Relaxed point defects in AlZn2NO2 (Pca21)

Each is one defect in a periodic cell, named by the atoms that it adds and removes. Nearby atoms may have rearranged, and its site needn't be the most stable one. Unless it was free, the lattice is the bulk crystal's, which may come from another functional.

O in place of one Zn atom (Al16N16O33Zn31, charge -1, atomic moments summing to 0.7 μB), relaxed in r2SCAN:
96
Lattice="-10.9948 0 0 -5.4974 9.5997 0 -5.4974 0 -10.2444" pbc="T T T"
Al -11.24 0.913 -10.153
Zn -16.835 3.952 -10.225
Zn -11.487 3.983 -10.198
Zn -8.7 5.612 -10.193
Zn -14.25 5.654 -10.183
Al -19.848 8.759 -10.223
N -6.052 0.677 -8.406
N -19.787 8.924 -8.39
N -14.303 8.929 -8.396
N -11.51 0.707 -8.35
O -8.607 2.289 -8.197
O -16.878 3.999 -8.237
O -11.382 4.005 -8.207
O -14.156 5.648 -8.198
O -8.642 5.636 -8.215
O -16.887 7.34 -8.218
O -11.378 7.336 -8.217
O -14.126 2.278 -8.01
Zn -16.032 2.262 -7.798
Al -7.774 0.744 -7.714
Al -13.279 0.772 -7.703
Zn -10.567 2.311 -7.675
Zn -13.298 3.962 -7.703
Zn -7.744 3.994 -7.661
Zn -13.329 7.349 -7.716
Zn -18.831 7.351 -7.683
Al -16.032 8.859 -7.698
Al -10.537 8.875 -7.703
Zn -16.029 5.637 -7.634
Zn -10.524 5.645 -7.634
N -13.2 0.648 -5.82
N -7.723 0.669 -5.837
N -15.974 8.894 -5.845
N -10.466 8.911 -5.832
O -10.634 2.267 -5.655
O -5.141 2.27 -5.668
O -13.343 3.996 -5.667
O -7.846 3.995 -5.693
O -16.112 5.616 -5.658
O -10.607 5.628 -5.658
O -13.367 7.309 -5.675
O -7.89 7.321 -5.65
Al -5.974 0.747 -5.169
Zn -14.164 2.263 -5.211
Zn -8.676 2.286 -5.209
Al -14.242 8.824 -5.197
Al -11.476 0.725 -5.143
Zn -11.479 3.973 -5.077
Zn -5.973 3.953 -5.071
Zn -14.226 5.614 -5.077
Zn -8.726 5.614 -5.07
Zn -16.933 7.327 -5.134
Zn -11.423 7.34 -5.129
Al -8.732 8.858 -5.135
N -11.553 0.671 -3.279
N -6.074 0.699 -3.288
N -14.351 8.848 -3.346
N -8.828 8.913 -3.262
O -8.668 2.289 -3.192
O -3.146 2.271 -3.115
O -11.402 3.992 -3.112
O -5.927 3.968 -3.106
O -14.171 5.602 -3.099
O -8.675 5.597 -3.116
O -11.408 7.345 -3.072
O -5.928 7.299 -3.1
Al -7.872 0.729 -2.83
Al -2.297 0.741 -2.597
Zn -5.102 2.272 -2.555
Zn -13.368 7.324 -2.58
Zn -7.882 7.314 -2.578
Al -16.071 8.833 -2.601
Al -10.566 8.889 -2.576
Zn -10.591 2.255 -2.534
Zn -13.276 3.956 -2.517
Zn -10.54 5.631 -2.506
Zn -5.066 5.605 -2.5
Zn -7.823 3.917 -2.425
N -8.038 0.518 -0.982
N -2.225 0.675 -0.725
N -16.026 8.86 -0.726
N -10.501 8.999 -0.694
O -10.738 2.251 -0.594
O -7.753 4.215 -0.565
O -7.29 1.548 -0.528
O -4.909 2.387 -0.494
O -13.261 4.04 -0.543
O -5.059 5.639 -0.53
O -10.629 5.692 -0.535
O -13.39 7.335 -0.531
O -7.92 7.368 -0.539
Al -0.478 0.744 -0.048
Zn -2.998 2.32 -0.01
Zn -5.987 7.291 -0.027
Zn -11.444 7.398 -0.012
Al -8.735 8.887 -0.028

O in place of one Zn atom (Al16N16O33Zn31, charge -3, atomic moments summing to 0.9 μB), loosely relaxed in r2SCAN:
96
Lattice="-10.9948 0 0 -5.4974 9.5997 0 -5.4974 0 -10.2444" pbc="T T T"
Zn -19.452 5.581 -10.188
Al -14.282 8.953 -10.222
N -6.05 0.645 -8.386
N -11.551 0.668 -8.385
N -19.787 8.905 -8.391
O -16.825 3.964 -8.281
O -14.113 5.623 -8.265
N -14.313 8.956 -8.346
O -14.132 2.24 -8.192
O -8.599 2.273 -8.221
O -8.546 5.61 -8.201
O -16.86 7.337 -8.193
O -11.387 7.329 -8.195
O -11.403 3.951 -7.869
Zn -10.576 2.265 -7.771
Zn -10.498 5.598 -7.834
Al -13.274 0.724 -7.691
Al -7.774 0.745 -7.689
Zn -16.083 2.231 -7.729
Zn -7.704 3.941 -7.681
Zn -13.284 3.965 -7.672
Zn -15.985 5.625 -7.697
Zn -18.81 7.347 -7.688
Zn -13.334 7.347 -7.736
Al -10.526 8.836 -7.697
Al -16.033 8.873 -7.677
N -13.187 0.659 -5.815
N -7.681 0.667 -5.823
N -15.941 8.899 -5.814
N -10.421 8.897 -5.821
O -5.107 2.237 -5.689
O -7.807 3.96 -5.714
O -16.084 5.6 -5.722
O -10.562 5.653 -5.739
O -7.832 7.318 -5.665
O -10.575 2.224 -5.634
O -13.395 3.98 -5.638
O -13.369 7.307 -5.648
Zn -11.437 3.978 -5.256
Al -11.445 0.725 -5.122
Al -5.943 0.715 -5.14
Zn -14.154 2.246 -5.132
Zn -8.632 2.263 -5.13
Zn -5.938 3.953 -5.085
Zn -8.711 5.601 -5.134
Zn -16.876 7.302 -5.113
Zn -11.391 7.307 -5.147
Al -14.202 8.849 -5.14
Al -8.688 8.823 -5.11
Zn -14.246 5.619 -5.015
N -6.008 0.647 -3.278
N -11.516 0.671 -3.255
N -14.26 8.903 -3.268
O -5.836 3.888 -3.174
O -11.378 3.964 -3.205
O -8.69 5.59 -3.205
N -8.743 8.84 -3.236
O -3.107 2.225 -3.105
O -8.567 2.254 -3.12
O -16.794 7.317 -3.131
O -11.381 7.307 -3.101
O -14.19 5.577 -3.044
Al -7.747 0.727 -2.591
Al -2.26 0.701 -2.565
Zn -10.524 2.275 -2.579
Zn -13.231 3.932 -2.556
Zn -13.337 7.299 -2.572
Al -16.004 8.836 -2.584
Al -10.502 8.826 -2.576
Zn -5.077 2.233 -2.503
Zn -10.5 5.58 -2.503
Zn -7.751 7.202 -2.473
Zn -7.703 4.011 -2.364
Zn -5.079 5.5 -2.253
O -6.85 5.53 -1.322
N -7.709 0.651 -0.714
N -2.244 0.704 -0.698
O -8.765 3.873 -0.722
N -15.972 8.861 -0.709
N -10.48 8.954 -0.712
O -10.691 2.128 -0.554
O -13.163 3.948 -0.573
O -10.645 5.737 -0.552
O -5.074 2.219 -0.537
O -13.323 7.357 -0.535
O -7.948 7.48 -0.392
O -4.799 5.706 -0.302
Zn -3.185 2.335 -0.063
Zn -11.191 3.947 -0.056
Zn -5.958 7.233 -0.065
Al -0.522 0.658 -0.025
Al -5.973 0.782 -0.024
Zn -8.696 2.163 -0.012
Zn -8.557 5.628 -0.037
Zn -11.393 7.4 -0.003
Al -14.235 8.835 -0.028

O in place of one Al atom (Al15N16O33Zn32, charge +1), loosely relaxed in r2SCAN:
96
Lattice="-10.9948 0 0 -5.4974 9.5997 0 -5.4974 0 -10.2444" pbc="T T T"
Zn -14.139 2.329 -10.24
Zn -16.9 3.97 -10.202
Zn -11.44 4.014 -10.212
Zn -8.741 5.568 -10.209
Zn -14.185 5.652 -10.217
Al -19.752 8.722 -10.225
N -6.051 0.68 -8.406
N -19.809 8.877 -8.394
N -14.307 8.928 -8.405
N -11.606 0.637 -8.31
O -14.138 2.259 -8.251
O -8.635 2.272 -8.226
O -16.893 3.978 -8.228
O -11.412 3.984 -8.231
O -14.145 5.613 -8.243
O -8.66 5.605 -8.232
O -16.892 7.296 -8.233
O -11.403 7.328 -8.229
Zn -10.593 2.255 -7.824
Al -13.368 0.719 -7.699
Al -7.79 0.748 -7.715
Zn -16.108 2.261 -7.706
Zn -18.835 7.302 -7.685
Zn -13.351 7.338 -7.717
Al -16.023 8.799 -7.725
Al -10.562 8.851 -7.707
Zn -13.276 3.971 -7.641
Zn -7.785 3.963 -7.647
Zn -16.016 5.612 -7.637
Zn -10.54 5.63 -7.649
N -15.959 8.909 -5.854
N -13.215 0.682 -5.848
N -7.711 0.69 -5.835
N -10.46 8.914 -5.84
O -10.629 2.262 -5.722
O -5.114 2.28 -5.684
O -13.354 3.985 -5.679
O -7.866 3.977 -5.667
O -16.099 5.627 -5.673
O -10.603 5.618 -5.674
O -13.38 7.327 -5.668
O -7.874 7.325 -5.654
Al -11.47 0.741 -5.174
Al -5.963 0.756 -5.176
Zn -8.691 2.267 -5.176
Zn -11.426 7.33 -5.167
Al -14.217 8.861 -5.163
Zn -14.164 2.274 -5.143
Zn -11.468 3.959 -5.109
Zn -5.975 3.973 -5.104
Zn -14.223 5.624 -5.077
Zn -8.727 5.624 -5.078
Zn -16.917 7.333 -5.137
Al -8.728 8.851 -5.148
N -11.527 0.688 -3.299
N -6.012 0.724 -3.297
N -14.265 8.915 -3.268
N -8.795 8.924 -3.268
O -5.905 4.007 -3.151
O -3.1 2.275 -3.136
O -11.377 3.981 -3.131
O -14.143 5.606 -3.106
O -8.641 5.628 -3.104
O -11.379 7.335 -3.12
O -5.871 7.341 -3.097
O -8.608 2.253 -3.041
Al -7.73 0.733 -2.692
Al -2.269 0.754 -2.603
Zn -10.584 2.267 -2.602
Zn -13.325 7.308 -2.603
Zn -7.826 7.346 -2.593
Al -16.016 8.873 -2.604
Al -10.55 8.883 -2.646
Zn -5.066 2.295 -2.541
Zn -13.264 3.96 -2.52
Zn -7.755 3.987 -2.539
Zn -10.526 5.633 -2.539
Zn -5.03 5.623 -2.514
N -2.192 0.703 -0.728
O -4.908 2.599 -0.657
N -10.532 8.845 -0.74
N -15.917 8.946 -0.729
N -7.532 0.57 -0.627
O -13.247 4.015 -0.552
O -7.833 3.987 -0.558
O -10.56 5.62 -0.561
O -10.545 2.254 -0.542
O -5.114 5.708 -0.542
O -13.366 7.286 -0.547
O -7.919 7.389 -0.545
O -6.299 0.63 -0.141
Al -0.461 0.75 -0.032
Zn -3.136 2.297 -0.049
Zn -11.437 7.281 -0.012
Zn -5.957 7.387 -0.031
Al -8.744 8.938 -0.019

O in place of one Al atom (Al15N16O33Zn32, charge -1), loosely relaxed in r2SCAN:
96
Lattice="-10.9948 0 0 -5.4974 9.5997 0 -5.4974 0 -10.2444" pbc="T T T"
Zn -14.133 2.329 -10.241
Zn -16.911 3.961 -10.185
Zn -11.47 4.017 -10.228
Zn -8.701 5.588 -10.236
Zn -14.223 5.701 -10.22
O -11.772 0.309 -9.869
N -11.646 0.632 -8.448
N -6.052 0.684 -8.41
N -19.82 8.888 -8.387
N -14.299 8.93 -8.414
O -14.155 2.286 -8.201
O -8.635 2.27 -8.225
O -16.903 3.977 -8.199
O -11.433 4.005 -8.229
O -14.161 5.629 -8.228
O -8.652 5.604 -8.243
O -16.894 7.304 -8.221
O -11.395 7.328 -8.202
Zn -10.608 2.259 -7.899
Al -13.373 0.731 -7.705
Al -7.789 0.746 -7.72
Zn -16.11 2.257 -7.692
Zn -10.527 5.628 -7.661
Zn -18.84 7.318 -7.713
Zn -13.349 7.347 -7.717
Al -16.029 8.815 -7.748
Al -10.557 8.861 -7.709
Zn -13.295 3.988 -7.634
Zn -7.798 3.959 -7.643
Zn -16.031 5.622 -7.637
N -13.201 0.696 -5.861
N -15.954 8.928 -5.878
N -7.701 0.694 -5.845
O -10.624 2.266 -5.758
N -10.457 8.927 -5.848
O -5.124 2.275 -5.662
O -13.35 3.99 -5.662
O -7.861 3.985 -5.664
O -16.097 5.627 -5.662
O -10.589 5.616 -5.687
O -13.384 7.336 -5.674
O -7.864 7.327 -5.678
Al -11.46 0.754 -5.181
Zn -8.684 2.262 -5.156
Zn -11.418 7.336 -5.186
Al -14.215 8.877 -5.157
Al -8.713 8.864 -5.177
Al -5.967 0.745 -5.137
Zn -14.168 2.266 -5.128
Zn -11.451 3.956 -5.112
Zn -5.974 3.971 -5.074
Zn -14.215 5.635 -5.067
Zn -8.717 5.638 -5.068
Zn -16.908 7.352 -5.14
N -11.514 0.7 -3.309
N -6.017 0.684 -3.271
N -14.266 8.932 -3.28
N -8.754 8.925 -3.329
O -11.396 7.317 -3.182
O -8.607 2.269 -3.097
O -3.104 2.272 -3.126
O -11.374 3.989 -3.138
O -5.914 3.99 -3.127
O -14.138 5.614 -3.1
O -8.649 5.633 -3.1
O -16.856 7.338 -3.111
Al -7.729 0.743 -2.562
Al -2.264 0.743 -2.614
Zn -10.565 2.274 -2.582
Zn -13.321 7.342 -2.587
Zn -7.833 7.359 -2.564
Al -10.499 8.836 -2.623
Al -16.008 8.875 -2.6
Zn -5.103 2.23 -2.46
Zn -13.264 3.955 -2.513
Zn -7.774 3.981 -2.512
Zn -5.034 5.614 -2.51
Zn -10.542 5.66 -2.505
N -10.259 8.608 -0.854
N -7.845 0.716 -0.668
N -2.172 0.683 -0.74
N -15.934 8.933 -0.731
O -4.9 2.628 -0.622
O -10.595 2.273 -0.54
O -13.25 4.004 -0.549
O -7.865 4.038 -0.536
O -10.59 5.592 -0.539
O -5.073 5.683 -0.545
O -13.374 7.321 -0.54
O -7.764 7.328 -0.523
Zn -3.143 2.258 -0.07
Al -8.68 8.853 -0.051
Al -0.454 0.745 -0.042
Zn -11.428 7.377 -0.038
Zn -5.865 7.365 -0.014
Al -14.22 8.833 -0.005

O in place of one Al atom (Al15N16O33Zn32, charge -3), loosely relaxed in r2SCAN:
96
Lattice="-10.9948 0 0 -5.4974 9.5997 0 -5.4974 0 -10.2444" pbc="T T T"
Zn -16.947 3.929 -10.171
Zn -11.501 3.993 -10.229
Zn -14.293 5.727 -10.208
Zn -16.973 7.589 -10.219
O -11.13 0.029 -9.381
N -6.044 0.683 -8.434
N -19.793 8.933 -8.436
N -14.237 8.884 -8.401
O -8.628 5.623 -8.261
O -14.173 2.316 -8.224
O -8.603 2.271 -8.226
O -16.9 3.964 -8.176
O -11.415 4.04 -8.23
O -14.154 5.606 -8.205
O -11.346 7.324 -8.199
N -11.574 0.757 -8.146
O -16.892 7.277 -8.145
Zn -10.553 2.335 -7.79
Zn -18.828 7.36 -7.75
Al -16.016 8.853 -7.785
Al -10.524 8.874 -7.753
Al -7.775 0.721 -7.743
Al -13.345 0.778 -7.741
Zn -16.099 2.247 -7.717
Zn -7.786 3.978 -7.657
Zn -10.488 5.636 -7.664
Zn -13.311 7.313 -7.742
Zn -13.275 3.97 -7.635
Zn -16.028 5.616 -7.634
N -13.221 0.73 -5.873
N -7.697 0.683 -5.87
N -15.949 8.899 -5.864
N -10.453 8.934 -5.891
O -10.616 2.303 -5.68
O -5.13 2.276 -5.674
O -13.333 3.997 -5.651
O -7.864 4.013 -5.682
O -10.577 5.607 -5.698
O -13.375 7.316 -5.7
O -7.878 7.332 -5.707
O -16.095 5.61 -5.642
Al -11.462 0.747 -5.212
Al -5.968 0.738 -5.163
Zn -8.664 2.264 -5.191
Zn -11.414 7.336 -5.244
Al -14.223 8.854 -5.192
Al -8.706 8.883 -5.222
Zn -14.171 2.276 -5.12
Zn -5.984 3.962 -5.072
Zn -14.214 5.639 -5.061
Zn -16.919 7.349 -5.139
Zn -11.448 3.985 -5.032
Zn -8.72 5.659 -5.036
N -8.761 8.951 -3.399
N -11.535 0.709 -3.319
N -6.045 0.66 -3.308
O -11.459 7.306 -3.277
N -14.307 8.911 -3.337
O -8.628 2.307 -3.191
O -3.128 2.287 -3.119
O -11.376 4.04 -3.072
O -5.949 3.986 -3.125
O -14.169 5.613 -3.09
O -8.69 5.651 -3.079
O -5.919 7.334 -3.105
Al -10.51 8.795 -2.694
Al -7.797 0.749 -2.604
Al -2.292 0.741 -2.634
Zn -10.565 2.28 -2.587
Zn -13.343 7.364 -2.598
Al -16.035 8.869 -2.619
Zn -5.167 2.194 -2.454
Zn -13.273 3.962 -2.495
Zn -7.82 3.986 -2.507
Zn -5.078 5.624 -2.511
Zn -7.949 7.402 -2.465
Zn -10.568 5.774 -2.374
N -10.097 8.255 -1.062
N -7.907 0.739 -0.831
N -2.222 0.656 -0.753
N -15.977 8.911 -0.748
O -10.658 2.266 -0.556
O -4.94 2.608 -0.632
O -13.394 7.361 -0.556
O -13.296 3.982 -0.532
O -7.893 4.071 -0.536
O -5.056 5.642 -0.544
O -10.665 5.575 -0.438
O -7.704 7.283 -0.447
Al -0.486 0.728 -0.071
Zn -3.193 2.227 -0.072
Zn -8.59 2.29 -0.065
Al -8.728 8.806 -0.051
Al -14.216 8.937 -0.089
Zn -14.171 5.622 -0.011
Zn -5.826 7.336 -0.014

O in place of one Al atom (Al15N16O33Zn32, charge +2, atomic moments summing to 0.7 μB), loosely relaxed in r2SCAN:
96
Lattice="-10.9948 0 0 -5.4974 9.5997 0 -5.4974 0 -10.2444" pbc="T T T"
Zn -16.879 3.959 -10.24
Zn -11.451 4 -10.193
Zn -14.179 5.626 -10.214
Zn -8.746 5.572 -10.197
Zn -16.99 7.215 -10.234
Al -19.726 8.742 -10.235
N -6.052 0.689 -8.409
N -19.786 8.909 -8.402
N -14.332 8.945 -8.41
O -14.116 2.263 -8.257
O -16.889 4.004 -8.268
O -16.882 7.336 -8.256
O -8.626 2.296 -8.235
O -11.4 4.003 -8.229
O -14.144 5.62 -8.248
O -8.65 5.63 -8.231
O -11.398 7.34 -8.247
N -11.558 0.701 -8.054
Zn -16.086 2.287 -7.755
Al -7.792 0.766 -7.721
Zn -10.555 2.319 -7.708
Zn -18.838 7.33 -7.664
Zn -13.35 7.347 -7.739
Al -16.015 8.813 -7.651
Al -10.549 8.862 -7.721
Al -13.361 0.743 -7.646
Zn -13.273 3.976 -7.64
Zn -7.767 3.984 -7.646
Zn -16.014 5.624 -7.64
Zn -10.533 5.647 -7.643
N -13.233 0.692 -5.793
N -7.72 0.689 -5.844
N -15.962 8.892 -5.8
N -10.459 8.911 -5.846
O -5.115 2.295 -5.72
O -13.35 3.991 -5.675
O -7.861 3.977 -5.671
O -16.107 5.629 -5.681
O -10.6 5.613 -5.668
O -13.378 7.326 -5.692
O -10.615 2.273 -5.638
O -7.88 7.333 -5.637
Al -5.96 0.772 -5.233
Zn -8.677 2.271 -5.15
Zn -11.435 7.32 -5.205
Al -14.216 8.851 -5.164
Al -11.475 0.741 -5.145
Zn -14.177 2.293 -5.136
Zn -11.474 3.966 -5.079
Zn -5.974 3.975 -5.114
Zn -14.228 5.629 -5.091
Zn -8.724 5.619 -5.079
Zn -16.924 7.321 -5.112
Al -8.734 8.857 -5.132
N -11.538 0.68 -3.269
N -6.019 0.736 -3.349
N -14.271 8.893 -3.284
O -5.911 3.99 -3.151
N -8.819 8.913 -3.233
O -3.128 2.277 -3.116
O -11.383 3.97 -3.1
O -14.164 5.589 -3.115
O -8.637 5.615 -3.103
O -11.401 7.314 -3.127
O -5.887 7.328 -3.07
O -8.607 2.238 -3.036
Al -10.594 8.864 -2.762
Al -7.736 0.706 -2.726
Al -2.281 0.757 -2.606
Zn -10.576 2.254 -2.588
Zn -5.081 2.292 -2.569
Zn -10.519 5.619 -2.567
Zn -13.353 7.286 -2.624
Zn -7.836 7.331 -2.589
Al -16.016 8.863 -2.61
Zn -13.269 3.959 -2.53
Zn -7.767 3.97 -2.535
Zn -5.045 5.611 -2.52
N -7.449 0.524 -0.763
N -10.74 9.033 -0.777
N -2.21 0.716 -0.725
O -4.95 2.546 -0.661
N -15.908 8.943 -0.728
O -13.261 4.01 -0.552
O -7.827 3.967 -0.553
O -10.557 5.656 -0.582
O -13.363 7.283 -0.555
O -10.504 2.247 -0.529
O -5.118 5.68 -0.54
O -7.971 7.403 -0.543
O -6.112 0.403 -0.274
Al -0.452 0.76 -0.032
Zn -8.532 2.233 -0.014
Zn -3.148 2.315 -0.035
Zn -5.965 7.379 -0.04
Al -8.736 8.955 -0.004

O in place of one Al atom (Al15N16O33Zn32, charge -2, atomic moments summing to 0.8 μB), loosely relaxed in r2SCAN:
96
Lattice="-10.9948 0 0 -5.4974 9.5997 0 -5.4974 0 -10.2444" pbc="T T T"
Zn -16.925 3.958 -10.189
Zn -11.487 4.003 -10.227
Zn -14.269 5.711 -10.225
Zn -16.953 7.523 -10.24
O -11.6 0.222 -9.598
N -6.051 0.681 -8.423
N -19.802 8.924 -8.405
N -14.304 8.918 -8.423
O -8.639 5.622 -8.257
N -11.582 0.647 -8.225
O -14.141 2.292 -8.21
O -8.618 2.276 -8.226
O -16.891 3.973 -8.195
O -11.421 4.009 -8.228
O -14.157 5.62 -8.225
O -16.881 7.31 -8.18
O -11.374 7.325 -8.2
Zn -10.579 2.286 -7.825
Zn -13.334 7.339 -7.751
Al -13.351 0.748 -7.685
Al -7.788 0.735 -7.742
Zn -16.095 2.25 -7.719
Zn -7.784 3.974 -7.667
Zn -10.51 5.626 -7.67
Zn -18.832 7.346 -7.74
Al -16.008 8.812 -7.683
Al -10.539 8.867 -7.734
Zn -13.283 3.985 -7.634
Zn -16.028 5.623 -7.639
N -7.702 0.681 -5.868
N -10.449 8.925 -5.872
N -13.208 0.714 -5.839
N -15.951 8.91 -5.824
O -10.621 2.278 -5.709
O -5.124 2.274 -5.681
O -13.345 3.994 -5.658
O -7.854 4.002 -5.69
O -16.094 5.617 -5.656
O -10.582 5.602 -5.7
O -13.381 7.325 -5.707
O -7.867 7.326 -5.698
Al -5.966 0.739 -5.166
Al -11.462 0.753 -5.162
Zn -8.668 2.267 -5.193
Zn -11.416 7.328 -5.229
Al -14.209 8.859 -5.168
Al -8.705 8.867 -5.195
Zn -14.174 2.275 -5.115
Zn -11.455 3.967 -5.069
Zn -5.975 3.961 -5.074
Zn -14.212 5.641 -5.063
Zn -8.717 5.643 -5.059
Zn -16.919 7.336 -5.122
N -8.749 8.929 -3.366
N -11.516 0.704 -3.29
N -6.028 0.67 -3.308
N -14.286 8.909 -3.314
O -8.62 2.299 -3.178
O -11.43 7.307 -3.246
O -3.117 2.273 -3.116
O -11.377 4.012 -3.103
O -5.933 3.983 -3.126
O -14.151 5.614 -3.095
O -8.676 5.641 -3.094
O -5.888 7.329 -3.099
Al -10.502 8.809 -2.675
Al -2.277 0.736 -2.619
Al -7.77 0.75 -2.624
Zn -10.553 2.281 -2.575
Zn -13.325 7.353 -2.582
Al -16.014 8.865 -2.596
Zn -13.273 3.954 -2.504
Zn -7.8 3.983 -2.511
Zn -5.052 5.608 -2.507
Zn -7.881 7.373 -2.516
Zn -5.143 2.198 -2.447
Zn -10.565 5.713 -2.442
N -10.168 8.443 -0.979
N -7.941 0.744 -0.827
N -2.189 0.671 -0.743
N -15.951 8.919 -0.728
O -4.913 2.625 -0.628
O -10.623 2.278 -0.541
O -13.273 3.996 -0.54
O -7.879 4.056 -0.538
O -10.639 5.607 -0.491
O -5.062 5.658 -0.541
O -13.381 7.35 -0.544
O -7.727 7.298 -0.484
Al -0.463 0.739 -0.058
Zn -3.163 2.243 -0.073
Al -8.693 8.823 -0.069
Zn -8.6 2.307 -0.025
Zn -14.179 5.615 -0.008
Zn -5.839 7.349 -0.015
Al -14.199 8.905 -0.044

N in place of one Zn atom (Al16N17O32Zn31, charge +1), loosely relaxed in r2SCAN:
96
Lattice="-10.9948 0 0 -5.4974 9.5997 0 -5.4974 0 -10.2444" pbc="T T T"
Al -11.178 0.785 -10.164
Zn -16.881 3.937 -10.221
Zn -11.436 4.011 -10.198
Zn -14.205 5.55 -10.214
Zn -8.681 5.599 -10.204
Zn -16.892 7.315 -10.243
Al -19.905 8.615 -10.145
N -11.546 0.675 -8.395
N -6.054 0.676 -8.394
N -19.784 8.898 -8.37
N -14.303 8.913 -8.393
O -8.639 2.267 -8.208
O -16.88 3.984 -8.242
O -11.38 3.993 -8.232
O -14.139 5.613 -8.239
O -8.641 5.633 -8.24
O -16.88 7.32 -8.22
O -11.374 7.329 -8.232
O -14.104 2.251 -8.023
Zn -16.031 2.262 -7.785
Al -13.281 0.734 -7.666
Al -7.782 0.735 -7.704
Zn -10.601 2.289 -7.691
Zn -13.281 3.953 -7.677
Zn -7.757 3.981 -7.687
Zn -18.81 7.316 -7.653
Zn -13.331 7.318 -7.725
Al -16.03 8.834 -7.692
Al -10.551 8.862 -7.691
Zn -16.009 5.616 -7.641
Zn -10.521 5.635 -7.641
N -13.192 0.64 -5.811
N -7.713 0.685 -5.789
N -15.962 8.9 -5.836
N -10.45 8.897 -5.831
O -10.648 2.264 -5.677
O -5.113 2.271 -5.678
O -13.343 3.99 -5.671
O -7.839 4.003 -5.713
O -16.09 5.628 -5.671
O -10.599 5.614 -5.675
O -13.362 7.312 -5.671
O -7.871 7.313 -5.645
Zn -8.709 2.326 -5.265
Al -5.927 0.746 -5.196
Zn -14.144 2.26 -5.2
Al -14.235 8.816 -5.196
Al -11.472 0.723 -5.137
Zn -11.481 3.977 -5.083
Zn -5.955 3.967 -5.128
Zn -14.216 5.61 -5.077
Zn -8.727 5.619 -5.085
Zn -16.921 7.322 -5.131
Zn -11.412 7.32 -5.147
Al -8.715 8.842 -5.133
N -11.537 0.674 -3.277
N -6.018 0.703 -3.286
N -14.305 8.892 -3.291
N -8.8 8.905 -3.267
O -8.655 2.312 -3.187
O -5.883 3.985 -3.154
Al -7.808 0.787 -3.089
O -3.118 2.268 -3.112
O -11.393 3.999 -3.123
O -14.14 5.62 -3.098
O -8.658 5.62 -3.128
O -11.383 7.336 -3.095
O -5.884 7.318 -3.09
Al -2.283 0.731 -2.597
Zn -10.611 2.273 -2.568
Zn -5.05 2.302 -2.624
Zn -13.318 7.323 -2.611
Zn -7.845 7.321 -2.586
Al -16.049 8.856 -2.597
Al -10.528 8.857 -2.598
Zn -13.263 3.963 -2.53
Zn -7.768 3.983 -2.547
Zn -10.522 5.627 -2.518
Zn -5.03 5.617 -2.523
N -2.244 0.65 -0.719
N -15.98 8.899 -0.72
N -10.484 8.915 -0.718
N -7.828 1.051 -0.62
O -10.785 2.242 -0.623
O -5.067 2.3 -0.552
O -13.306 3.999 -0.55
O -7.709 4.076 -0.639
O -13.35 7.377 -0.552
O -10.593 5.628 -0.545
O -5.041 5.654 -0.546
O -7.895 7.307 -0.538
N -8.423 1.946 -0.196
Al -0.507 0.742 -0.032
Zn -3.065 2.287 -0.023
Zn -5.98 7.297 -0.032
Al -8.713 8.83 -0.027

N in place of one Zn atom (Al16N17O32Zn31, charge +3), loosely relaxed in r2SCAN:
96
Lattice="-10.9948 0 0 -5.4974 9.5997 0 -5.4974 0 -10.2444" pbc="T T T"
Al -11.239 0.768 -10.177
Zn -8.551 2.301 -10.234
Zn -16.898 3.923 -10.195
Zn -19.659 5.667 -10.201
Al -19.85 8.767 -10.181
Zn -11.164 3.99 -10.134
Zn -14.398 5.89 -10.098
N -11.54 0.673 -8.396
N -6.048 0.68 -8.387
N -19.787 8.899 -8.37
N -14.294 8.908 -8.402
O -14.099 2.233 -8.24
O -8.64 2.279 -8.196
O -16.88 3.976 -8.221
O -11.41 3.987 -8.243
O -14.132 5.6 -8.246
O -8.657 5.616 -8.233
O -16.871 7.308 -8.232
O -11.376 7.321 -8.229
Zn -16.036 2.252 -7.759
Al -13.276 0.719 -7.692
Al -7.781 0.735 -7.702
Zn -10.6 2.27 -7.678
Zn -13.305 3.927 -7.676
Zn -18.817 7.314 -7.674
Zn -13.314 7.339 -7.692
Al -16.023 8.831 -7.698
Al -10.547 8.857 -7.691
Zn -7.758 3.987 -7.633
Zn -16.031 5.614 -7.607
Zn -10.53 5.639 -7.612
N -13.205 0.68 -5.838
N -7.713 0.684 -5.798
N -15.967 8.911 -5.84
N -10.455 8.9 -5.829
O -10.647 2.278 -5.677
O -5.1 2.267 -5.68
O -13.352 3.98 -5.71
O -10.606 5.613 -5.651
O -13.369 7.314 -5.668
O -7.833 4.01 -5.624
O -16.082 5.63 -5.648
O -7.87 7.331 -5.648
Zn -8.714 2.298 -5.292
Al -5.938 0.741 -5.191
Zn -14.14 2.267 -5.154
Al -14.238 8.824 -5.189
Al -11.474 0.737 -5.147
Zn -11.493 3.974 -5.077
Zn -5.913 3.961 -5.13
Zn -14.197 5.611 -5.076
Zn -8.738 5.664 -5.083
Zn -16.919 7.336 -5.136
Zn -11.42 7.333 -5.141
Al -8.72 8.863 -5.142
N -11.537 0.687 -3.279
N -6.022 0.706 -3.275
N -14.306 8.894 -3.287
N -8.794 8.927 -3.27
O -8.66 2.29 -3.148
O -3.115 2.288 -3.106
O -11.392 3.981 -3.111
O -5.884 3.984 -3.101
O -14.133 5.617 -3.097
O -8.654 5.62 -3.06
O -11.383 7.338 -3.093
O -5.888 7.33 -3.094
Al -7.805 0.767 -3.017
Zn -7.775 3.966 -2.88
Al -2.276 0.751 -2.6
Zn -10.612 2.265 -2.566
Zn -5.034 2.28 -2.63
Zn -5.018 5.652 -2.56
Zn -13.321 7.33 -2.612
Zn -7.829 7.353 -2.613
Al -16.046 8.864 -2.599
Al -10.523 8.856 -2.604
Zn -13.261 3.976 -2.511
Zn -10.556 5.631 -2.549
N -2.203 0.705 -0.72
N -15.976 8.917 -0.725
N -10.47 8.922 -0.72
O -10.602 2.245 -0.564
O -5.1 2.288 -0.56
O -10.627 5.617 -0.565
O -5.082 5.643 -0.57
O -7.869 7.345 -0.553
O -13.365 7.424 -0.552
N -7.905 0.977 -0.539
O -13.308 4.019 -0.528
O -8.028 3.247 -0.437
N -8.323 2.078 -0.213
Al -0.469 0.748 -0.014
Zn -11.439 7.346 -0.009
Zn -5.938 7.332 -0.008
Al -8.695 8.889 -0.03
